Relaxed structures from a DFT study of interstitial Zn at the As core of the 30° Shockley partial in GaAs (F-43m)

They can include metastable forms and reference structures, such as a clean host or a free molecule. Learned potentials proposed many of the starting structures, and made any amorphous part.

The defect in the dipole's cell (As288Ga288Zn, charge +1), relaxed in r2SCAN:
577
Lattice="21.4436 -19.6645 0.9696 20.3312 19.6645 -0.8532 0 0 16.0337" pbc="T T T"
As 12.495 9.407 -0.36
Ga 28.727 10.239 -0.288
As 17.195 6.133 -0.184
As 24.155 6.127 -0.153
Ga 19.517 6.943 -0.152
Ga 26.461 6.943 -0.206
As 19.491 9.398 -0.166
As 26.43 9.397 -0.211
Ga 14.829 10.215 -0.234
Ga 21.808 10.211 -0.16
As 14.854 12.676 -0.206
Ga 24.125 13.486 -0.154
As 21.917 2.854 -0.072
Ga 17.261 3.68 -0.117
Ga 24.222 3.673 -0.097
As 21.813 12.669 -0.125
Ga 17.185 13.487 -0.135
As 24.16 15.946 -0.078
Ga 22.032 0.402 0.046
As 17.249 15.943 -0.047
Ga 19.578 16.776 -0.021
As 12.843 -0.427 0.132
Ga 15.135 0.414 0.056
Ga 26.864 -2.859 0.238
Ga 12.954 -2.888 0.279
Zn 9.466 -0.609 0.255
As 29.295 -6.938 0.402
As 31.642 -3.589 0.395
Ga 10.699 -6.203 0.461
Ga 31.623 -6.07 0.495
As 10.676 -3.756 0.463
As 8.386 -6.985 0.596
Ga 6.136 -2.892 0.724
Ga 33.996 -2.811 0.861
As 6.27 -0.414 0.873
Ga 3.981 0.432 0.944
As 41.208 -0.424 1.106
Ga 38.922 0.413 1.167
As 4.225 2.883 1.2
As 34.159 -0.369 1.286
Ga 6.577 3.693 1.266
As 6.638 6.149 1.366
Ga 34.488 3.746 1.506
As 34.529 6.187 1.538
Ga 8.985 6.929 1.555
Ga 11.329 10.253 1.618
As 11.418 2.817 1.699
As 32.19 2.993 1.677
As 13.688 6.131 1.725
Ga 29.91 7.002 1.671
As 29.891 9.442 1.692
Ga 13.745 3.675 1.803
As 27.624 6.138 1.79
Ga 16.018 6.946 1.805
As 16.001 9.403 1.784
As 22.961 9.39 1.841
Ga 18.326 10.214 1.835
Ga 25.27 10.202 1.804
As 25.26 12.654 1.838
As 18.434 2.858 1.909
As 25.385 2.857 1.91
Ga 20.747 3.671 1.92
Ga 27.682 3.681 1.851
As 20.68 6.124 1.86
Ga 22.993 6.937 1.852
As 18.341 12.672 1.872
Ga 20.662 13.49 1.889
As 23.224 -0.419 2.047
As 30.043 -0.411 1.954
Ga 25.524 0.403 2.009
As 20.715 15.948 1.973
Ga 23.033 16.782 1.954
As 16.265 -0.414 2.094
Ga 18.568 0.408 2.055
As 18.727 -16.788 2.21
Ga 21.038 -15.955 2.176
As 21.047 -3.684 2.189
Ga 16.4 -2.866 2.208
Ga 23.36 -2.87 2.192
Ga 11.765 0.425 2.182
As 21.106 -13.501 2.254
Ga 16.499 -12.668 2.312
Ga 23.426 -12.68 2.263
As 16.505 -10.218 2.334
As 23.451 -10.225 2.291
Ga 18.814 -9.404 2.291
Ga 25.776 -9.413 2.334
As 18.793 -6.952 2.272
As 25.77 -6.957 2.307
Ga 14.152 -6.149 2.343
Ga 21.105 -6.137 2.257
As 14.102 -3.694 2.289
As 28.053 -3.681 2.285
Ga 30.373 -2.824 2.321
Ga 28.095 -6.137 2.379
Ga 32.166 0.653 2.38
As 30.451 -10.259 2.483
Ga 11.871 -9.419 2.45
As 11.849 -6.968 2.468
As 32.792 -6.935 2.536
Ga 9.544 -3.026 2.546
Ga 7.231 -6.203 2.627
As 9.573 -0.588 2.573
As 7.236 -3.76 2.699
Ga 35.133 -6.152 2.756
As 35.188 -3.693 2.844
Ga 37.542 -2.892 2.935
Ga 7.401 0.46 2.933
As 2.86 -0.416 2.955
Ga 0.564 0.421 3.022
As 37.782 -0.438 3.151
Ga 35.499 0.364 3.252
As 7.764 2.872 3.286
As 35.615 2.851 3.461
Ga 10.155 3.595 3.623
As 10.158 6.078 3.599
Ga 33.378 6.996 3.555
As 12.493 9.406 3.65
Ga 31.085 3.849 3.689
As 31.051 6.263 3.679
Ga 12.49 6.932 3.702
Ga 28.736 10.22 3.721
As 14.937 2.849 3.848
As 28.843 2.86 3.842
As 17.192 6.128 3.826
Ga 26.465 6.947 3.8
As 19.489 9.395 3.842
As 26.432 9.398 3.797
Ga 14.825 10.219 3.775
Ga 21.806 10.21 3.849
As 14.846 12.683 3.805
As 21.92 2.854 3.933
Ga 17.258 3.675 3.895
Ga 24.222 3.67 3.909
As 24.16 6.125 3.853
Ga 19.514 6.94 3.857
As 21.812 12.667 3.884
Ga 17.177 13.488 3.878
Ga 24.124 13.485 3.859
As 24.164 15.944 3.937
Ga 22.061 0.402 4.037
Ga 28.916 0.379 3.979
As 17.234 15.946 3.972
Ga 19.562 16.778 3.99
As 19.765 -0.416 4.054
As 26.632 -0.423 4.056
Ga 15.123 0.406 4.109
As 22.184 -16.782 4.172
Ga 17.575 -15.964 4.23
Ga 24.512 -15.951 4.183
As 17.577 -3.688 4.208
As 24.535 -3.692 4.219
Ga 19.879 -2.868 4.18
As 12.829 -0.437 4.234
As 17.641 -13.505 4.299
As 24.585 -13.496 4.268
Ga 19.95 -12.682 4.264
Ga 26.917 -12.683 4.333
As 19.969 -10.226 4.291
Ga 15.349 -9.41 4.347
Ga 22.285 -9.409 4.29
As 15.327 -6.961 4.331
As 22.27 -6.955 4.27
Ga 17.632 -6.141 4.275
Ga 24.59 -6.145 4.295
Ga 12.957 -2.893 4.307
Ga 26.853 -2.867 4.253
As 13.046 -10.231 4.425
As 26.951 -10.222 4.352
As 29.298 -6.935 4.409
As 31.657 -3.586 4.4
Ga 29.286 -9.408 4.461
Ga 10.697 -6.194 4.511
Ga 31.628 -6.069 4.501
As 8.39 -6.999 4.61
As 10.68 -3.744 4.557
Ga 6.144 -2.901 4.745
Ga 34.034 -2.849 4.853
As 6.3 -0.433 4.916
Ga 32.248 0.649 4.864
Ga 4.015 0.429 4.98
As 41.16 -0.421 5.12
Ga 38.867 0.415 5.199
As 4.229 2.884 5.214
As 34.37 -0.435 5.279
Ga 6.576 3.701 5.285
As 6.638 6.155 5.379
Ga 34.508 3.751 5.479
As 34.536 6.189 5.537
As 32.226 2.973 5.64
Ga 8.983 6.935 5.564
Ga 11.327 10.256 5.626
As 11.383 2.779 5.713
As 13.676 6.11 5.734
Ga 29.904 7.001 5.712
As 29.893 9.437 5.716
Ga 13.724 3.645 5.813
Ga 27.673 3.682 5.829
As 27.618 6.137 5.799
Ga 16.008 6.934 5.813
As 15.995 9.394 5.789
As 22.961 9.389 5.848
Ga 18.322 10.206 5.843
Ga 25.27 10.197 5.813
As 25.257 12.648 5.849
As 18.447 2.858 5.915
As 25.378 2.855 5.919
Ga 20.756 3.673 5.927
As 20.684 6.126 5.867
Ga 22.996 6.936 5.857
As 18.338 12.664 5.877
Ga 20.656 13.485 5.895
As 30.24 -0.354 5.95
Ga 18.625 0.41 6.049
Ga 25.488 0.401 6.045
As 20.705 15.942 5.976
Ga 23.018 16.78 5.958
As 16.346 -0.425 6.078
As 23.2 -0.423 6.068
As 18.713 -16.786 6.222
Ga 21.029 -15.953 6.186
As 21.045 -3.686 6.198
Ga 16.429 -2.879 6.213
Ga 23.356 -2.873 6.202
As 21.101 -13.498 6.262
Ga 16.504 -12.667 6.316
Ga 23.422 -12.675 6.272
As 16.507 -10.219 6.342
As 23.451 -10.219 6.299
Ga 18.815 -9.405 6.299
Ga 25.778 -9.406 6.345
As 18.793 -6.953 6.281
As 25.777 -6.947 6.316
Ga 14.174 -6.171 6.346
Ga 21.104 -6.139 6.266
As 14.139 -3.719 6.287
As 28.076 -3.66 6.29
Ga 30.401 -2.787 6.32
Ga 11.632 0.375 6.262
Ga 11.887 -9.47 6.449
Ga 28.105 -6.122 6.385
As 30.449 -10.256 6.492
As 11.887 -7.038 6.453
As 32.788 -6.933 6.546
Ga 7.23 -6.215 6.636
Ga 9.528 -3.019 6.631
As 7.225 -3.774 6.723
Ga 35.127 -6.15 6.775
As 35.171 -3.69 6.878
As 2.822 -0.417 6.943
Ga 37.519 -2.879 6.953
Ga 0.546 0.427 7.008
Ga 7.34 0.435 6.986
As 37.696 -0.417 7.195
As 9.515 -0.621 7.257
Ga 35.401 0.444 7.336
As 7.752 2.856 7.298
As 35.594 2.902 7.482
Ga 10.148 3.602 7.631
As 10.153 6.081 7.606
Ga 33.379 6.972 7.567
Ga 31.085 3.724 7.677
As 31.072 6.175 7.679
Ga 12.488 6.932 7.708
As 12.492 9.405 7.656
Ga 28.726 10.222 7.731
As 14.953 2.851 7.849
As 28.814 2.881 7.842
As 17.197 6.133 7.832
Ga 26.46 6.936 7.811
As 26.429 9.388 7.806
Ga 14.826 10.213 7.782
As 14.85 12.674 7.81
Ga 28.999 0.437 7.915
As 21.921 2.853 7.944
Ga 17.267 3.681 7.897
Ga 24.224 3.672 7.919
As 24.155 6.124 7.863
Ga 19.517 6.942 7.864
As 19.488 9.396 7.851
Ga 21.805 10.207 7.857
As 21.803 12.663 7.892
Ga 17.18 13.485 7.881
Ga 24.114 13.478 7.866
As 24.134 15.934 7.943
As 26.699 -0.411 8.035
As 17.238 15.941 7.969
Ga 19.563 16.776 7.995
As 12.977 -0.464 8.144
As 19.759 -0.417 8.079
Ga 15.224 0.412 8.065
Ga 22.051 0.401 8.062
As 22.18 -16.779 8.179
Ga 17.572 -15.956 8.244
Ga 24.508 -15.945 8.19
As 17.583 -3.693 8.224
As 24.542 -3.683 8.226
Ga 19.884 -2.869 8.193
As 17.637 -13.499 8.311
As 24.582 -13.492 8.275
Ga 19.947 -12.679 8.275
Ga 26.916 -12.685 8.346
As 19.969 -10.223 8.301
Ga 22.285 -9.406 8.3
As 15.33 -6.972 8.346
As 22.273 -6.951 8.279
Ga 17.634 -6.146 8.288
Ga 24.594 -6.138 8.303
Ga 12.996 -2.926 8.297
Ga 26.862 -2.859 8.255
As 13.045 -10.252 8.443
As 26.949 -10.224 8.364
Ga 15.347 -9.423 8.358
As 29.294 -6.935 8.419
As 31.641 -3.587 8.412
Ga 29.283 -9.408 8.47
Ga 10.735 -6.317 8.482
Ga 31.622 -6.068 8.512
As 10.765 -3.907 8.492
As 8.394 -7.008 8.614
Ga 6.1 -2.9 8.745
Ga 33.996 -2.809 8.877
As 6.128 -0.428 8.906
Ga 3.889 0.449 8.991
As 41.179 -0.423 9.115
Ga 38.901 0.416 9.179
As 4.213 2.89 9.225
As 34.161 -0.368 9.301
Ga 6.58 3.684 9.296
As 6.635 6.143 9.392
Ga 34.488 3.745 9.527
As 34.529 6.185 9.562
Ga 8.981 6.932 9.573
Ga 11.327 10.254 9.633
As 11.432 2.807 9.695
As 32.19 2.992 9.695
As 13.691 6.13 9.736
Ga 29.91 6.991 9.689
As 29.895 9.429 9.71
As 9.583 -0.63 9.804
Ga 13.75 3.673 9.812
As 27.623 6.132 9.808
Ga 16.019 6.946 9.821
As 16 9.402 9.799
Ga 25.273 10.202 9.818
As 25.265 12.654 9.85
As 18.444 2.859 9.924
As 25.384 2.855 9.929
Ga 20.753 3.674 9.935
Ga 27.682 3.677 9.869
As 20.684 6.127 9.876
Ga 22.996 6.938 9.868
As 22.963 9.391 9.857
Ga 18.324 10.212 9.852
As 18.334 12.669 9.888
Ga 20.653 13.486 9.905
As 30.042 -0.411 9.972
Ga 25.524 0.402 10.03
As 20.695 15.942 9.99
Ga 23.006 16.776 9.967
As 16.326 -0.421 10.101
As 23.225 -0.419 10.072
Ga 11.777 0.391 10.073
Ga 18.61 0.411 10.073
As 18.717 -16.786 10.228
Ga 21.028 -15.95 10.193
As 21.049 -3.684 10.211
Ga 16.431 -2.874 10.223
Ga 23.361 -2.87 10.212
As 21.101 -13.497 10.271
Ga 16.499 -12.67 10.332
Ga 23.42 -12.675 10.281
As 23.448 -10.221 10.308
Ga 18.814 -9.405 10.311
As 18.794 -6.953 10.295
As 25.767 -6.953 10.326
Ga 21.106 -6.138 10.277
As 14.144 -3.72 10.303
As 28.052 -3.679 10.303
Ga 30.372 -2.823 10.339
As 16.505 -10.22 10.357
Ga 25.773 -9.409 10.354
Ga 14.173 -6.173 10.358
Ga 28.094 -6.135 10.397
Ga 9.566 -3.025 10.422
Ga 32.168 0.652 10.399
As 30.448 -10.257 10.501
Ga 11.889 -9.475 10.47
As 11.889 -7.043 10.481
As 32.791 -6.935 10.552
Ga 7.237 -6.198 10.634
As 7.252 -3.752 10.696
Ga 35.131 -6.152 10.773
Ga 7.478 0.403 10.8
As 35.185 -3.693 10.861
Ga 37.538 -2.892 10.953
As 2.769 -0.421 10.968
Ga 0.501 0.428 11.041
As 37.779 -0.438 11.172
Ga 35.497 0.363 11.274
As 7.802 2.821 11.285
As 35.613 2.852 11.483
Ga 10.18 3.592 11.622
As 10.165 6.075 11.607
Ga 33.38 6.993 11.586
Ga 31.085 3.848 11.709
As 31.052 6.262 11.7
Ga 12.495 6.935 11.713
As 12.494 9.408 11.664
Ga 28.736 10.22 11.734
As 17.196 6.132 11.84
Ga 26.465 6.947 11.817
As 26.432 9.398 11.812
Ga 14.827 10.221 11.791
As 14.845 12.684 11.822
As 14.946 2.857 11.856
As 28.843 2.86 11.861
Ga 17.264 3.678 11.906
Ga 24.222 3.671 11.927
As 24.16 6.125 11.871
Ga 19.517 6.942 11.873
As 19.491 9.397 11.858
Ga 21.807 10.21 11.864
As 21.811 12.667 11.897
Ga 17.176 13.488 11.896
Ga 24.123 13.484 11.867
As 24.159 15.942 11.939
Ga 28.916 0.379 11.998
As 21.919 2.855 11.952
As 17.231 15.946 11.991
Ga 19.557 16.777 12.011
As 12.854 -0.444 12.13
As 19.763 -0.414 12.089
As 26.631 -0.422 12.077
Ga 15.136 0.412 12.066
Ga 22.06 0.403 12.065
As 22.17 -16.778 12.19
Ga 17.571 -15.962 12.25
Ga 24.5 -15.943 12.2
As 17.579 -3.687 12.238
As 24.534 -3.69 12.24
Ga 19.882 -2.866 12.204
As 17.639 -13.505 12.321
As 24.578 -13.49 12.286
Ga 19.948 -12.681 12.285
As 19.967 -10.225 12.313
Ga 22.283 -9.408 12.31
As 22.269 -6.954 12.291
Ga 17.633 -6.14 12.299
Ga 24.589 -6.143 12.315
Ga 12.974 -2.899 12.29
Ga 26.852 -2.867 12.273
Ga 26.914 -12.684 12.352
As 26.95 -10.222 12.37
Ga 15.349 -9.41 12.371
As 15.329 -6.961 12.361
As 29.298 -6.935 12.427
As 10.703 -3.773 12.443
As 31.657 -3.586 12.418
As 13.049 -10.235 12.466
Ga 29.285 -9.409 12.478
Ga 10.708 -6.219 12.467
Ga 31.628 -6.069 12.519
As 8.394 -6.999 12.615
Ga 6.135 -2.896 12.734
As 6.25 -0.42 12.811
Ga 34.035 -2.849 12.872
Ga 3.973 0.433 12.935
Ga 32.25 0.648 12.884
As 41.147 -0.422 13.155
Ga 38.858 0.414 13.228
As 4.228 2.88 13.218
As 34.372 -0.436 13.301
Ga 6.59 3.674 13.273
As 6.643 6.136 13.385
Ga 34.508 3.752 13.503
As 34.536 6.191 13.566
Ga 8.987 6.925 13.574
Ga 11.328 10.253 13.642
As 11.425 2.816 13.709
As 32.226 2.973 13.659
As 13.69 6.131 13.746
Ga 29.905 7.009 13.729
As 29.891 9.447 13.733
Ga 13.748 3.674 13.824
Ga 27.673 3.685 13.847
As 27.619 6.141 13.816
Ga 16.019 6.946 13.828
As 16.002 9.403 13.806
Ga 25.272 10.202 13.827
As 9.462 -0.584 13.94
As 18.439 2.86 13.933
As 25.378 2.857 13.937
Ga 20.751 3.672 13.945
As 20.683 6.126 13.884
Ga 22.996 6.937 13.874
As 22.962 9.391 13.864
Ga 18.328 10.212 13.86
As 18.343 12.668 13.894
As 25.26 12.654 13.858
Ga 20.663 13.488 13.911
As 30.242 -0.354 13.968
As 20.717 15.945 13.992
Ga 23.033 16.781 13.968
As 16.286 -0.414 14.095
As 23.197 -0.421 14.093
Ga 11.7 0.401 14.111
Ga 18.584 0.41 14.071
Ga 25.486 0.403 14.065
As 18.711 -16.787 14.241
Ga 21.025 -15.953 14.206
As 21.043 -3.685 14.223
Ga 16.409 -2.867 14.23
Ga 23.354 -2.872 14.223
As 21.1 -13.498 14.282
Ga 16.504 -12.665 14.338
Ga 23.42 -12.674 14.291
As 23.451 -10.219 14.317
Ga 18.814 -9.403 14.321
As 18.791 -6.95 14.306
As 25.777 -6.947 14.333
Ga 21.102 -6.138 14.288
As 14.113 -3.697 14.307
As 28.077 -3.661 14.308
Ga 30.401 -2.787 14.338
As 16.506 -10.216 14.367
Ga 25.778 -9.405 14.362
Ga 14.159 -6.152 14.365
Ga 28.106 -6.123 14.403
As 30.451 -10.263 14.508
Ga 11.876 -9.431 14.474
As 11.86 -6.985 14.473
Ga 9.532 -3.006 14.456
As 32.788 -6.935 14.563
Ga 7.231 -6.203 14.64
As 7.233 -3.758 14.71
Ga 35.127 -6.151 14.793
Ga 7.342 0.467 14.845
As 35.172 -3.691 14.897
As 2.856 -0.417 14.949
Ga 37.521 -2.88 14.974
Ga 0.57 0.423 15.029
As 37.698 -0.42 15.225
As 7.774 2.859 15.302
Ga 35.403 0.441 15.359
As 35.597 2.899 15.501
Ga 10.172 3.596 15.635
As 10.161 6.077 15.621
Ga 33.373 6.992 15.587
Ga 31.086 3.73 15.695
As 31.071 6.182 15.697
Ga 12.494 6.933 15.724
Ga 29 0.44 15.931
As 14.942 2.858 15.868
As 28.815 2.885 15.858
As 19.732 -0.414 16.098
As 26.701 -0.41 16.051
As 22.187 -16.782 16.192
Ga 24.515 -15.95 16.2
As 17.563 -3.683 16.244
As 24.544 -3.684 16.243
Ga 19.869 -2.866 16.212
Ga 17.574 -15.958 16.264
As 17.639 -13.501 16.33
As 24.586 -13.496 16.29
Ga 19.949 -12.68 16.294
As 19.971 -10.224 16.319
Ga 22.287 -9.407 16.318
As 22.275 -6.952 16.297
Ga 17.622 -6.137 16.306
Ga 24.595 -6.139 16.32
Ga 26.92 -12.691 16.352
As 26.952 -10.228 16.375
Ga 15.34 -9.408 16.377
As 15.314 -6.955 16.366
As 13.033 -10.223 16.466
Ga 29.285 -9.412 16.484
